Relaxed structures from a DFT study of these cases:
- bis(ethylcyclopentadienyl)ruthenium adsorbed on a full inhibitor layer of iodoethane (bound by EtI → C2H5* + I*; 2.7 per nm²) on bare Cu(111)
- the reaction Ru(EtCp)2 → C14H17Ru* + H* (by C-H scission; Ru(EtCp)2 = bis(ethylcyclopentadienyl)ruthenium) at a full inhibitor layer of iodoethane (bound by EtI → C2H5* + I*; 2.7 per nm²) on bare Cu(111)
- the reaction Ru(EtCp)2 → Ru(EtCp)* + EtCp* (Ru(EtCp)2 = bis(ethylcyclopentadienyl)ruthenium) at a full inhibitor layer of iodoethane (bound by EtI → C2H5* + I*; 2.7 per nm²) on bare Cu(111)
- the reaction [I]* + Ru(EtCp)2 → EtCp* + [I]Ru(EtCp) (Ru(EtCp)2 = bis(ethylcyclopentadienyl)ruthenium) at a full inhibitor layer of iodoethane (bound by EtI → C2H5* + I*; 2.7 per nm²) on bare Cu(111)
- bis(ethylcyclopentadienyl)ruthenium adsorbed on a full inhibitor layer of iodoethane (bound by EtI → C2H5* + I*; 2.7 per nm²), less one molecule per cell, on bare Cu(111)
- the reaction Ru(EtCp)2 → C14H17Ru* + H* (by C-H scission; Ru(EtCp)2 = bis(ethylcyclopentadienyl)ruthenium) at a full inhibitor layer of iodoethane (bound by EtI → C2H5* + I*; 2.7 per nm²), less one molecule per cell, on bare Cu(111)
- the reaction [I]* + Ru(EtCp)2 → EtCp* + [I]Ru(EtCp) (Ru(EtCp)2 = bis(ethylcyclopentadienyl)ruthenium) at a full inhibitor layer of iodoethane (bound by EtI → C2H5* + I*; 2.7 per nm²), less one molecule per cell, on bare Cu(111)
- the reaction Ru(EtCp)2 → Ru(EtCp)* + EtCp* (Ru(EtCp)2 = bis(ethylcyclopentadienyl)ruthenium) at a full inhibitor layer of iodoethane (bound by EtI → C2H5* + I*; 2.7 per nm²), less one molecule per cell, on bare Cu(111)

They can include metastable forms and reference structures, such as a clean host or a free molecule. Learned potentials proposed many of the starting structures, and made any amorphous part.

A slab (C22Cu108H38I4Ru), relaxed in r2SCAN+rVV10 with the first 54 atoms held:
173
Lattice="13.0813 0 0 -6.5407 11.3288 0 0 0 30" pbc="T T F"
Cu 2.907 0 6
Cu 7.267 0 6
Cu 11.628 0 6
Cu 0.727 1.259 6
Cu 5.087 1.259 6
Cu 9.448 1.259 6
Cu -1.454 2.518 6
Cu 2.907 2.518 6
Cu 7.267 2.518 6
Cu 0.727 3.776 6
Cu 5.087 3.776 6
Cu 9.448 3.776 6
Cu -1.454 5.035 6
Cu 2.907 5.035 6
Cu 7.267 5.035 6
Cu -3.634 6.294 6
Cu 0.727 6.294 6
Cu 5.087 6.294 6
Cu -1.454 7.553 6
Cu 2.907 7.553 6
Cu 7.267 7.553 6
Cu -3.634 8.811 6
Cu 0.727 8.811 6
Cu 5.087 8.811 6
Cu -5.814 10.07 6
Cu -1.453 10.07 6
Cu 2.907 10.07 6
Cu 1.454 0 8.056
Cu 5.814 0 8.056
Cu 10.174 0 8.056
Cu -0.727 1.259 8.056
Cu 3.634 1.259 8.056
Cu 7.994 1.259 8.056
Cu 1.454 2.518 8.056
Cu 5.814 2.518 8.056
Cu 10.174 2.518 8.056
Cu -0.727 3.776 8.056
Cu 3.634 3.776 8.056
Cu 7.994 3.776 8.056
Cu -2.907 5.035 8.056
Cu 1.454 5.035 8.056
Cu 5.814 5.035 8.056
Cu -0.727 6.294 8.056
Cu 3.634 6.294 8.056
Cu 7.994 6.294 8.056
Cu -2.907 7.553 8.056
Cu 1.454 7.553 8.056
Cu 5.814 7.553 8.056
Cu -5.087 8.811 8.056
Cu -0.727 8.811 8.056
Cu 3.634 8.811 8.056
Cu -2.907 10.07 8.056
Cu 1.454 10.07 8.056
Cu 5.814 10.07 8.056
Cu 10.895 1.246 10.076
Cu 2.201 1.26 10.13
Cu 6.538 1.256 10.099
Cu -0.006 2.508 10.054
Cu 4.359 2.492 10.103
Cu 8.723 2.491 10.116
Cu 2.173 3.766 10.077
Cu 6.516 3.764 10.119
Cu 10.882 3.786 10.116
Cu -0.015 5.046 10.116
Cu 4.357 5.032 10.104
Cu 8.714 5.024 10.099
Cu -2.187 6.286 10.076
Cu 2.183 6.27 10.115
Cu 6.544 6.273 10.098
Cu -0.006 7.543 10.102
Cu 4.348 7.546 10.099
Cu 8.719 7.544 10.146
Cu -2.187 8.797 10.148
Cu 2.186 8.817 10.119
Cu 6.547 8.801 10.099
Cu -0.002 10.047 10.1
Cu 4.366 10.047 10.105
Cu -4.367 10.064 10.072
Cu -2.192 11.307 10.097
Cu 2.165 11.319 10.11
Cu 6.514 11.304 10.131
Cu 5.059 1.236 12.118
Cu 0.698 1.295 12.075
Cu -1.437 2.535 12.068
Cu 7.252 2.479 12.135
Cu 9.461 3.74 12.145
Cu 0.683 3.76 12.072
Cu 7.259 5.019 12.137
Cu 0.734 6.249 12.147
Cu -3.614 6.288 12.144
Cu 5.078 6.259 12.101
Cu 2.931 7.541 12.131
Cu 7.289 7.521 12.145
Cu 0.734 8.799 12.141
Cu 5.109 8.811 12.125
Cu -1.451 10.022 12.143
Cu -5.811 10.085 12.149
Cu 0.746 11.31 12.113
Cu 11.609 0.014 12.208
Cu 9.491 1.239 12.16
Cu 2.887 2.539 12.209
Cu 5.049 3.735 12.155
Cu 2.887 4.978 12.158
Cu -1.484 5.065 12.203
Cu -1.471 7.521 12.151
Cu -3.684 8.876 12.195
Cu 2.949 10.072 12.161
Cu -3.661 11.325 12.151
C 10.211 0.033 13.91
C 3.595 3.816 13.92
C -2.078 6.085 13.949
C -4.401 10.107 13.904
H -5.473 10.233 14.148
H 9.492 0.838 14.158
H 4.665 3.812 14.196
H 3.279 4.846 14.165
H -3.148 6.199 14.192
H -1.631 7.058 14.214
H 3.126 10.447 14.205
H -3.971 11.093 14.16
I 5.846 0.018 14.362
I 7.959 3.743 14.394
I 1.494 7.498 14.395
I 5.748 7.458 14.369
H 11.993 1.091 14.644
H 1.773 2.891 14.718
H -1.927 4.037 14.724
H 3.191 1.836 14.777
H -0.411 4.939 14.791
H -4.266 8.095 14.76
H -2.741 8.993 14.797
H 5.543 10.659 14.802
C 11.41 0.189 14.857
C 2.855 2.871 14.878
C -1.495 5.025 14.897
C -3.824 9.085 14.889
H 11.053 0.259 15.891
H 3.045 3.169 15.916
H -1.707 5.295 15.939
H -4.036 9.401 15.918
H 1.601 10.096 16.09
H 7.885 1.419 16.529
H -0.456 8.98 16.728
C 2.122 10.669 16.842
H -1.309 7.445 16.934
H 4.297 8.594 16.992
C 8.53 0.745 17.072
C -1.134 8.426 17.38
H -2.088 8.956 17.396
H 2.721 8.065 17.529
C 3.556 8.722 17.793
C 3.074 10.138 17.77
C 9.398 1.092 18.152
H -1.494 11.102 18.342
H 9.524 2.078 18.573
C 3.523 11.231 18.582
H 0.35 7.679 18.759
C -0.554 8.295 18.782
Ru 1.369 10.988 18.852
H 4.451 7.235 19.087
C 4.167 8.287 19.118
C -0.787 10.89 19.129
H 5.064 8.864 19.349
H -1.269 7.761 19.42
C -0.225 9.605 19.429
H 4.24 11.168 19.387
H 3.457 8.431 19.935
C 6.299 0.519 20.039
H 6.073 1.574 20.059
C 0.67 9.787 20.531
C 0.661 11.164 20.908
H 1.246 9.004 21.002
H 7.777 0.281 21.706

A slab (C22Cu108H38I4Ru), relaxed in r2SCAN+rVV10 with the first 54 atoms held:
173
Lattice="13.0813 0 0 -6.5407 11.3288 0 0 0 30" pbc="T T F"
Cu 2.907 0 6
Cu 7.267 0 6
Cu 11.628 0 6
Cu 0.727 1.259 6
Cu 5.087 1.259 6
Cu 9.448 1.259 6
Cu -1.454 2.518 6
Cu 2.907 2.518 6
Cu 7.267 2.518 6
Cu 0.727 3.776 6
Cu 5.087 3.776 6
Cu 9.448 3.776 6
Cu -1.454 5.035 6
Cu 2.907 5.035 6
Cu 7.267 5.035 6
Cu -3.634 6.294 6
Cu 0.727 6.294 6
Cu 5.087 6.294 6
Cu -1.454 7.553 6
Cu 2.907 7.553 6
Cu 7.267 7.553 6
Cu -3.634 8.811 6
Cu 0.727 8.811 6
Cu 5.087 8.811 6
Cu -5.814 10.07 6
Cu -1.453 10.07 6
Cu 2.907 10.07 6
Cu 1.454 0 8.056
Cu 5.814 0 8.056
Cu 10.174 0 8.056
Cu -0.727 1.259 8.056
Cu 3.634 1.259 8.056
Cu 7.994 1.259 8.056
Cu 1.454 2.518 8.056
Cu 5.814 2.518 8.056
Cu 10.174 2.518 8.056
Cu -0.727 3.776 8.056
Cu 3.634 3.776 8.056
Cu 7.994 3.776 8.056
Cu -2.907 5.035 8.056
Cu 1.454 5.035 8.056
Cu 5.814 5.035 8.056
Cu -0.727 6.294 8.056
Cu 3.634 6.294 8.056
Cu 7.994 6.294 8.056
Cu -2.907 7.553 8.056
Cu 1.454 7.553 8.056
Cu 5.814 7.553 8.056
Cu -5.087 8.811 8.056
Cu -0.727 8.811 8.056
Cu 3.634 8.811 8.056
Cu -2.907 10.07 8.056
Cu 1.454 10.07 8.056
Cu 5.814 10.07 8.056
Cu 10.897 1.246 10.078
Cu 2.2 1.259 10.133
Cu 6.538 1.257 10.096
Cu -0.005 2.507 10.056
Cu 4.358 2.493 10.103
Cu 8.722 2.49 10.117
Cu 2.173 3.766 10.078
Cu 6.515 3.764 10.12
Cu 10.882 3.785 10.117
Cu -0.014 5.045 10.117
Cu 4.357 5.032 10.105
Cu 8.715 5.024 10.1
Cu -2.187 6.286 10.076
Cu 2.183 6.271 10.115
Cu 6.544 6.274 10.098
Cu -0.006 7.542 10.104
Cu 4.348 7.547 10.1
Cu 8.719 7.544 10.147
Cu -2.187 8.797 10.149
Cu 2.186 8.817 10.121
Cu 6.548 8.802 10.1
Cu -0.001 10.046 10.097
Cu 4.368 10.047 10.106
Cu -4.368 10.065 10.075
Cu -2.194 11.307 10.097
Cu 2.167 11.318 10.106
Cu 6.514 11.304 10.135
Cu 5.059 1.237 12.115
Cu 0.696 1.295 12.081
Cu -1.437 2.534 12.073
Cu 7.251 2.481 12.136
Cu 9.46 3.739 12.146
Cu 0.683 3.76 12.073
Cu 7.259 5.02 12.135
Cu 0.735 6.25 12.149
Cu -3.613 6.288 12.146
Cu 5.078 6.26 12.102
Cu 2.93 7.541 12.133
Cu 7.291 7.523 12.145
Cu 0.733 8.797 12.142
Cu 5.111 8.811 12.127
Cu -1.45 10.022 12.142
Cu 0.75 11.31 12.101
Cu 11.608 0.014 12.218
Cu 9.493 1.239 12.16
Cu 2.887 2.537 12.211
Cu 5.046 3.735 12.159
Cu 2.886 4.978 12.159
Cu -1.483 5.065 12.2
Cu -1.471 7.521 12.154
Cu -3.683 8.878 12.195
Cu -5.811 10.087 12.158
Cu 2.951 10.071 12.159
Cu -3.661 11.325 12.157
C 10.166 0.017 13.916
C 3.607 3.814 13.923
C -2.082 6.094 13.944
C -4.395 10.118 13.915
H 9.45 0.827 14.157
H 4.677 3.838 14.199
H 3.265 4.837 14.164
H -3.152 6.209 14.189
H -1.631 7.064 14.214
H -5.466 10.24 14.164
H 3.065 10.432 14.189
H -3.966 11.104 14.172
I 5.882 0.026 14.339
I 7.956 3.752 14.396
I 1.499 7.495 14.405
I 5.762 7.452 14.366
H 11.917 1.064 14.724
H 1.815 2.814 14.704
H -1.934 4.041 14.708
H 3.284 1.837 14.814
H -0.417 4.942 14.781
H -4.251 8.101 14.757
H -2.727 9.001 14.788
H 5.49 10.628 14.814
C 11.345 0.146 14.891
C 2.893 2.854 14.885
C -1.5 5.028 14.886
C -3.811 9.091 14.892
H 10.968 0.167 15.921
H 3.04 3.186 15.92
H -1.714 5.297 15.927
H -4.018 9.398 15.925
H 1.655 10.083 16.062
H 8.14 1.44 16.361
H 4.056 8.403 16.941
H -1.917 10.252 16.909
C 1.879 10.628 16.968
C 8.392 0.72 17.124
H -2.104 7.819 17.148
H -0.362 8.089 17.096
H 4.714 1.519 17.621
C -1.172 7.672 17.699
H -1.009 6.598 17.796
H 1.784 7.983 17.908
C -1.647 10.63 17.883
C 3.927 8.197 18.006
H 4.119 7.134 18.169
C 2.252 10.035 18.217
C 4.94 0.679 18.26
C 8.749 1.016 18.476
C 2.517 8.584 18.455
H 4.681 8.77 18.549
Ru 0.391 11.147 18.463
H 8.812 2.002 18.912
C -1.266 9.832 19.009
C -1.226 8.336 19.07
C 2.454 11.107 19.146
H 2.383 8.358 19.517
C 5.346 0.744 19.629
H -2.112 7.979 19.61
H -0.362 8.03 19.668
C -0.986 10.734 20.087
H 5.479 1.643 20.21
H 2.74 10.99 20.182
H -0.669 10.446 21.079

A slab (C8Cu108H20I4), relaxed in r2SCAN+rVV10 with the first 54 atoms held:
140
Lattice="13.0813 0 0 -6.5407 11.3288 0 0 0 22.5" pbc="T T F"
Cu 2.907 0 6
Cu 7.267 0 6
Cu 11.628 0 6
Cu 0.727 1.259 6
Cu 5.087 1.259 6
Cu 9.448 1.259 6
Cu -1.454 2.518 6
Cu 2.907 2.518 6
Cu 7.267 2.518 6
Cu 0.727 3.776 6
Cu 5.087 3.776 6
Cu 9.448 3.776 6
Cu -1.454 5.035 6
Cu 2.907 5.035 6
Cu 7.267 5.035 6
Cu -3.634 6.294 6
Cu 0.727 6.294 6
Cu 5.087 6.294 6
Cu -1.454 7.553 6
Cu 2.907 7.553 6
Cu 7.267 7.553 6
Cu -3.634 8.811 6
Cu 0.727 8.811 6
Cu 5.087 8.811 6
Cu -5.814 10.07 6
Cu -1.453 10.07 6
Cu 2.907 10.07 6
Cu 1.454 0 8.056
Cu 5.814 0 8.056
Cu 10.174 0 8.056
Cu -0.727 1.259 8.056
Cu 3.634 1.259 8.056
Cu 7.994 1.259 8.056
Cu 1.454 2.518 8.056
Cu 5.814 2.518 8.056
Cu 10.174 2.518 8.056
Cu -0.727 3.776 8.056
Cu 3.634 3.776 8.056
Cu 7.994 3.776 8.056
Cu -2.907 5.035 8.056
Cu 1.454 5.035 8.056
Cu 5.814 5.035 8.056
Cu -0.727 6.294 8.056
Cu 3.634 6.294 8.056
Cu 7.994 6.294 8.056
Cu -2.907 7.553 8.056
Cu 1.454 7.553 8.056
Cu 5.814 7.553 8.056
Cu -5.087 8.811 8.056
Cu -0.727 8.811 8.056
Cu 3.634 8.811 8.056
Cu -2.907 10.07 8.056
Cu 1.454 10.07 8.056
Cu 5.814 10.07 8.056
Cu 10.897 1.246 10.076
Cu 2.199 1.259 10.132
Cu 6.537 1.257 10.097
Cu -0.005 2.508 10.054
Cu 4.359 2.491 10.105
Cu 8.722 2.49 10.115
Cu 2.174 3.765 10.077
Cu 6.515 3.764 10.12
Cu 10.882 3.785 10.116
Cu -0.014 5.046 10.117
Cu 4.357 5.032 10.104
Cu 8.714 5.023 10.1
Cu -2.187 6.285 10.074
Cu 2.183 6.271 10.115
Cu 6.544 6.273 10.099
Cu -0.006 7.542 10.102
Cu 4.348 7.546 10.099
Cu 8.718 7.544 10.146
Cu -2.188 8.797 10.147
Cu 2.187 8.817 10.119
Cu 6.548 8.801 10.1
Cu -0.002 10.047 10.096
Cu 4.368 10.047 10.105
Cu -4.368 10.065 10.073
Cu -2.193 11.307 10.099
Cu 2.167 11.318 10.105
Cu 6.514 11.303 10.133
Cu 5.061 1.232 12.125
Cu 0.695 1.294 12.079
Cu -1.437 2.534 12.07
Cu 7.251 2.479 12.133
Cu 9.462 3.739 12.145
Cu 0.683 3.76 12.072
Cu 7.26 5.017 12.141
Cu -3.613 6.287 12.144
Cu 5.078 6.259 12.102
Cu -1.471 7.52 12.149
Cu 2.93 7.541 12.133
Cu 7.291 7.522 12.146
Cu 0.732 8.799 12.135
Cu 5.11 8.811 12.125
Cu -1.451 10.021 12.143
Cu 0.75 11.309 12.101
Cu 11.605 0.014 12.215
Cu 9.492 1.239 12.154
Cu 2.888 2.537 12.209
Cu 5.046 3.734 12.158
Cu 2.886 4.979 12.157
Cu -1.483 5.065 12.2
Cu 0.736 6.252 12.152
Cu -3.684 8.877 12.193
Cu -5.812 10.087 12.155
Cu 2.95 10.071 12.158
Cu -3.661 11.324 12.154
C 10.152 0.022 13.915
C 3.603 3.815 13.918
C -2.081 6.097 13.94
C -4.394 10.119 13.91
H 9.44 0.837 14.148
H 4.672 3.837 14.197
H 3.262 4.838 14.161
H -3.151 6.206 14.185
H -1.639 7.072 14.2
H -5.464 10.24 14.16
H 3.047 10.442 14.196
H -3.964 11.105 14.166
I 7.969 3.717 14.396
I 1.488 7.539 14.396
I 5.751 7.459 14.367
I -0.631 11.321 14.361
H 11.905 1.076 14.709
H 1.808 2.819 14.696
H -1.921 4.057 14.733
H 3.274 1.835 14.798
H -0.406 4.962 14.781
H -4.25 8.104 14.756
H -2.724 9.002 14.779
H 5.483 10.643 14.808
C 11.336 0.159 14.883
C 2.886 2.853 14.876
C -1.489 5.047 14.895
C -3.806 9.093 14.887
H 10.971 0.186 15.917
H 3.04 3.176 15.912
H -1.693 5.33 15.935
H -4.004 9.403 15.92

A slab (C22Cu108H38I4Ru), relaxed in r2SCAN+rVV10 with the first 54 atoms held:
173
Lattice="13.0813 0 0 -6.5407 11.3288 0 0 0 30" pbc="T T F"
Cu 2.907 0 6
Cu 7.267 0 6
Cu 11.628 0 6
Cu 0.727 1.259 6
Cu 5.087 1.259 6
Cu 9.448 1.259 6
Cu -1.454 2.518 6
Cu 2.907 2.518 6
Cu 7.267 2.518 6
Cu 0.727 3.776 6
Cu 5.087 3.776 6
Cu 9.448 3.776 6
Cu -1.454 5.035 6
Cu 2.907 5.035 6
Cu 7.267 5.035 6
Cu -3.634 6.294 6
Cu 0.727 6.294 6
Cu 5.087 6.294 6
Cu -1.454 7.553 6
Cu 2.907 7.553 6
Cu 7.267 7.553 6
Cu -3.634 8.811 6
Cu 0.727 8.811 6
Cu 5.087 8.811 6
Cu -5.814 10.07 6
Cu -1.453 10.07 6
Cu 2.907 10.07 6
Cu 1.454 0 8.056
Cu 5.814 0 8.056
Cu 10.174 0 8.056
Cu -0.727 1.259 8.056
Cu 3.634 1.259 8.056
Cu 7.994 1.259 8.056
Cu 1.454 2.518 8.056
Cu 5.814 2.518 8.056
Cu 10.174 2.518 8.056
Cu -0.727 3.776 8.056
Cu 3.634 3.776 8.056
Cu 7.994 3.776 8.056
Cu -2.907 5.035 8.056
Cu 1.454 5.035 8.056
Cu 5.814 5.035 8.056
Cu -0.727 6.294 8.056
Cu 3.634 6.294 8.056
Cu 7.994 6.294 8.056
Cu -2.907 7.553 8.056
Cu 1.454 7.553 8.056
Cu 5.814 7.553 8.056
Cu -5.087 8.811 8.056
Cu -0.727 8.811 8.056
Cu 3.634 8.811 8.056
Cu -2.907 10.07 8.056
Cu 1.454 10.07 8.056
Cu 5.814 10.07 8.056
Cu 0.004 0.01 10.146
Cu 10.896 1.249 10.083
Cu 6.538 1.267 10.095
Cu 0.01 2.475 10.125
Cu 4.341 2.497 10.099
Cu 8.727 2.488 10.131
Cu 2.166 3.757 10.093
Cu 6.519 3.762 10.101
Cu 10.888 3.78 10.121
Cu -0.01 5.025 10.142
Cu 4.354 5.041 10.089
Cu 8.719 5.018 10.09
Cu -2.182 6.279 10.074
Cu 2.18 6.261 10.126
Cu 6.538 6.276 10.089
Cu -0.002 7.531 10.088
Cu 4.337 7.548 10.092
Cu 8.721 7.542 10.131
Cu -2.184 8.798 10.13
Cu 2.182 8.814 10.101
Cu 6.541 8.805 10.077
Cu -4.373 10.066 10.078
Cu -0.004 10.057 10.094
Cu 4.363 10.058 10.092
Cu -2.201 11.315 10.086
Cu 2.158 11.327 10.104
Cu 2.161 1.252 10.195
Cu 7.262 0.008 12.117
Cu 11.632 0.025 12.149
Cu 5.062 1.262 12.092
Cu -1.458 2.546 12.082
Cu 7.268 2.499 12.142
Cu 0.694 3.749 12.127
Cu 5.066 3.787 12.111
Cu 7.26 5.042 12.097
Cu -3.615 6.266 12.119
Cu 5.067 6.29 12.103
Cu -1.454 7.523 12.11
Cu 2.899 7.536 12.136
Cu 7.288 7.528 12.12
Cu 0.71 8.815 12.095
Cu 5.072 8.803 12.092
Cu -1.451 10.036 12.13
Cu 7.255 10.04 12.143
Cu 2.894 10.082 12.122
Cu -3.62 11.296 12.145
Cu 9.497 1.193 12.217
Cu 2.872 2.511 12.206
Cu 9.458 3.72 12.165
Cu 2.925 4.964 12.184
Cu -1.479 5.064 12.223
Cu 0.755 6.243 12.166
Cu -3.679 8.853 12.181
Cu 0.749 1.287 12.599
H 6.469 11.214 13.045
C -2.163 6.266 13.85
C 3.808 3.779 13.862
C -4.204 9.882 13.907
C 3.566 11.213 13.887
H -1.725 7.268 14.024
H 3.479 2.766 14.138
H 4.893 3.759 14.089
H -3.24 6.425 14.053
H 3.145 10.201 14.061
H -3.825 10.909 14.055
H 4.628 11.091 14.147
H -5.265 9.987 14.178
I 5.787 7.582 14.343
I 5.779 0.136 14.361
I 7.891 3.974 14.387
I 1.311 7.792 14.397
C 1.018 1.726 14.522
H 3.443 5.789 14.642
H 8.486 1.121 14.715
H -0.882 2.864 14.78
H 2.061 4.698 14.786
C 3.149 4.759 14.83
C 9.501 0.809 14.943
H -0.573 5.177 14.884
H -2.488 8.89 14.856
H -2.172 4.429 15.011
C -1.64 5.38 14.98
C -3.559 9.028 14.997
H 10.112 1.703 15.078
H -4.033 8.047 15.072
C 0.077 2.583 15.19
H 3.007 1.009 15.319
C 2.104 1.588 15.461
H 9.458 0.28 15.901
H 3.447 4.529 15.859
H -1.797 5.878 15.946
H -3.691 9.536 15.955
H 4.932 10.069 15.951
C 0.608 3.029 16.443
Ru 0.349 0.899 16.553
C 1.888 2.41 16.618
H 7.366 9.299 16.766
C 5.495 10.519 16.753
H 0.127 3.705 17.135
C 6.792 10.109 17.19
H 3.752 3.128 17.335
H 10.673 0.799 17.524
C 11.609 0.267 17.585
C 2.867 2.617 17.734
H -3.159 10.774 17.682
H 3.23 1.646 18.08
H -3.67 9.164 18.189
C -5.908 10.919 18.306
C 12.644 0.514 18.533
C -3.478 10.179 18.54
H 2.033 4.426 18.591
C 2.312 3.417 18.904
H -2.649 10.131 19.248
C -4.712 10.78 19.195
H -0.458 1.262 19.312
H 1.422 2.939 19.318
H 2.067 0.434 19.615
H 3.052 3.509 19.7
H -5.002 10.157 20.051

A slab (C22Cu108H38I4Ru), relaxed in r2SCAN+rVV10 with the first 54 atoms held:
173
Lattice="13.0813 0 0 -6.5407 11.3288 0 0 0 30" pbc="T T F"
Cu 2.907 0 6
Cu 7.267 0 6
Cu 11.628 0 6
Cu 0.727 1.259 6
Cu 5.087 1.259 6
Cu 9.448 1.259 6
Cu -1.454 2.518 6
Cu 2.907 2.518 6
Cu 7.267 2.518 6
Cu 0.727 3.776 6
Cu 5.087 3.776 6
Cu 9.448 3.776 6
Cu -1.454 5.035 6
Cu 2.907 5.035 6
Cu 7.267 5.035 6
Cu -3.634 6.294 6
Cu 0.727 6.294 6
Cu 5.087 6.294 6
Cu -1.454 7.553 6
Cu 2.907 7.553 6
Cu 7.267 7.553 6
Cu -3.634 8.811 6
Cu 0.727 8.811 6
Cu 5.087 8.811 6
Cu -5.814 10.07 6
Cu -1.453 10.07 6
Cu 2.907 10.07 6
Cu 1.454 0 8.056
Cu 5.814 0 8.056
Cu 10.174 0 8.056
Cu -0.727 1.259 8.056
Cu 3.634 1.259 8.056
Cu 7.994 1.259 8.056
Cu 1.454 2.518 8.056
Cu 5.814 2.518 8.056
Cu 10.174 2.518 8.056
Cu -0.727 3.776 8.056
Cu 3.634 3.776 8.056
Cu 7.994 3.776 8.056
Cu -2.907 5.035 8.056
Cu 1.454 5.035 8.056
Cu 5.814 5.035 8.056
Cu -0.727 6.294 8.056
Cu 3.634 6.294 8.056
Cu 7.994 6.294 8.056
Cu -2.907 7.553 8.056
Cu 1.454 7.553 8.056
Cu 5.814 7.553 8.056
Cu -5.087 8.811 8.056
Cu -0.727 8.811 8.056
Cu 3.634 8.811 8.056
Cu -2.907 10.07 8.056
Cu 1.454 10.07 8.056
Cu 5.814 10.07 8.056
Cu 0.004 0.013 10.144
Cu 10.898 1.24 10.102
Cu 6.539 1.264 10.096
Cu 0.009 2.478 10.118
Cu 4.344 2.493 10.094
Cu 8.731 2.485 10.131
Cu 2.165 3.756 10.087
Cu 6.515 3.763 10.11
Cu 10.89 3.779 10.12
Cu -0.01 5.027 10.134
Cu 4.354 5.036 10.085
Cu 8.717 5.014 10.094
Cu -2.183 6.28 10.069
Cu 2.184 6.269 10.117
Cu 6.54 6.274 10.091
Cu -0.001 7.536 10.088
Cu 8.719 7.535 10.131
Cu 4.348 7.562 10.11
Cu -2.187 8.799 10.127
Cu 2.185 8.819 10.105
Cu 6.544 8.793 10.076
Cu -4.382 10.066 10.079
Cu -0.007 10.059 10.093
Cu 4.358 10.058 10.099
Cu -2.205 11.315 10.082
Cu 2.16 11.327 10.117
Cu 2.159 1.257 10.193
Cu 7.249 0.006 12.127
Cu 5.059 1.252 12.086
Cu -1.451 2.535 12.083
Cu 7.261 2.493 12.138
Cu 0.694 3.773 12.113
Cu 5.056 3.78 12.126
Cu 7.258 5.026 12.112
Cu -3.611 6.264 12.123
Cu 5.059 6.282 12.089
Cu -1.463 7.523 12.106
Cu 2.906 7.544 12.138
Cu 7.292 7.504 12.128
Cu 0.702 8.817 12.099
Cu -1.465 10.032 12.125
Cu 2.88 10.08 12.143
Cu -3.647 11.302 12.133
Cu 11.652 0.042 12.184
Cu 2.896 2.529 12.197
Cu 9.469 3.721 12.158
Cu 2.907 4.973 12.16
Cu -1.474 5.064 12.211
Cu 0.755 6.266 12.155
Cu -3.691 8.848 12.167
Cu 5.089 8.801 12.152
Cu -5.805 10.055 12.153
Cu 9.49 1.19 12.254
Cu 0.726 1.294 12.457
H 5.813 10.076 12.978
C 3.778 3.646 13.877
C -2.112 6.254 13.853
C -4.285 9.91 13.883
C 3.496 11.314 13.933
H -1.674 7.257 14.024
H 3.304 10.224 14.027
H 4.858 3.682 14.12
H -3.182 6.399 14.089
H -3.832 10.902 14.051
H 11.101 0.058 14.215
H 3.491 2.628 14.179
H -5.333 10.075 14.182
I 5.649 0.09 14.368
C 0.703 1.569 14.413
I 7.974 3.88 14.372
I 5.837 7.246 14.373
I 1.377 7.852 14.407
H 3.25 5.674 14.511
H -1.313 2.52 14.632
H 8.254 1.01 14.738
H 1.966 4.482 14.754
C 3.047 4.637 14.776
H -0.49 5.104 14.782
H -2.601 8.815 14.766
C -1.54 5.352 14.947
C -3.665 8.98 14.925
C 9.237 0.671 15.043
H -2.101 4.421 15.014
H -4.171 8.013 14.956
C -0.338 2.329 15.063
H 2.724 1.044 15.284
C 1.77 1.543 15.391
H 9.783 1.532 15.43
H 3.378 4.522 15.814
H 4.848 9.716 15.803
H -1.61 5.856 15.919
H -3.768 9.444 15.907
H 2.539 11.295 15.866
C 0.115 2.831 16.324
Ru 0.065 0.685 16.439
C 1.445 2.343 16.537
H 7.334 9.141 16.63
C 5.366 10.196 16.619
H -0.45 3.454 17.003
C 6.692 9.894 17.058
H 10.406 0.334 17.41
H 3.159 3.294 17.352
C 4.844 11.218 17.463
H -3.34 10.824 17.557
C 2.355 2.631 17.692
H 2.853 1.705 17.992
H -3.677 9.176 18.094
C -6.081 10.725 18.182
C 12.392 0.218 18.414
C -3.592 10.212 18.427
H 1.252 4.249 18.627
C 1.663 3.271 18.888
H -2.761 10.264 19.131
C -4.881 10.691 19.077
H 12.302 0.954 19.2
H 0.841 2.649 19.244
H 1.803 0.359 19.503
H 2.364 3.415 19.711
H -5.116 10.039 19.927
